Relaxed point defects in K2BaLi2NiAs2S2 (Pmma)

Each is one defect in a periodic cell, named by the atoms that it adds and removes. Nearby atoms may have rearranged, and its site needn't be the most stable one. Unless it was free, the lattice is the bulk crystal's, which may come from another functional.

One S vacancy (As16Ba8K16Li16Ni8S15), relaxed in r2SCAN:
79
Lattice="0 -12.1063 0 11.4368 18.1595 0 11.4368 18.1595 13.6884" pbc="T T T"
Ni 5.722 -0.006 0.003
Ni 8.574 6.047 0.003
Ni 5.722 6.059 0.003
Ni 8.574 12.112 0.003
K 4.295 -3.027 1.234
K 4.283 3.027 1.24
K 10.013 9.08 1.24
K 10.001 15.133 1.234
As 1.43 -7.233 1.432
As 1.43 -4.853 1.429
As 1.43 -1.2 1.429
As 1.43 1.179 1.432
As 7.142 1.192 1.446
As 7.142 4.861 1.446
As 7.154 7.245 1.446
As 7.154 10.915 1.446
K 4.3 -0.01 3.633
K 9.996 6.043 3.633
K 4.3 6.064 3.633
K 9.996 12.117 3.633
Ba 7.148 3.027 4.247
Ba 7.148 9.08 4.247
Ba 12.866 9.08 4.229
Ba 12.866 15.133 4.225
S 12.866 12.128 5.444
S 12.866 18.138 5.444
S 7.148 0 5.48
S 7.148 6.053 5.48
S 10.012 9.08 5.508
S 10.009 15.133 5.503
S 15.724 15.133 5.503
S 15.721 21.186 5.508
Li 11.392 7.386 6.749
Li 11.392 10.774 6.749
Li 14.341 10.774 6.749
Li 14.341 19.492 6.749
Li 8.585 4.672 6.839
Li 8.585 13.487 6.839
Li 11.447 13.503 6.847
Li 14.285 13.503 6.847
Li 11.447 16.763 6.847
Li 14.285 16.763 6.847
Li 17.148 16.778 6.839
Li 17.148 25.594 6.839
Li 5.731 1.387 6.86
Li 5.731 4.666 6.86
Li 8.565 7.441 6.86
Li 8.565 10.719 6.86
S 7.14 3.027 8.189
S 10.023 6.06 8.206
S 7.156 9.08 8.189
S 10.023 12.099 8.206
S 12.866 15.133 8.199
S 15.71 18.167 8.206
S 15.71 24.205 8.206
Ba 10.052 9.08 9.447
Ba 9.998 15.133 9.44
Ba 15.735 15.133 9.44
Ba 15.681 21.186 9.447
K 18.585 18.16 10.028
K 18.585 24.213 10.028
K 12.866 12.165 10.107
K 12.866 18.101 10.107
As 15.735 13.299 12.241
As 15.735 16.967 12.241
As 21.434 23.02 12.241
As 21.434 31.458 12.241
As 15.736 19.347 12.253
As 15.736 23.025 12.253
As 21.434 25.4 12.253
As 21.434 29.078 12.253
K 12.866 15.133 12.443
K 18.578 21.186 12.441
K 18.591 27.239 12.441
K 12.866 9.08 12.461
Ni 11.433 12.115 13.683
Ni 14.3 12.115 13.683
Ni 11.433 18.151 13.683
Ni 14.3 18.151 13.683
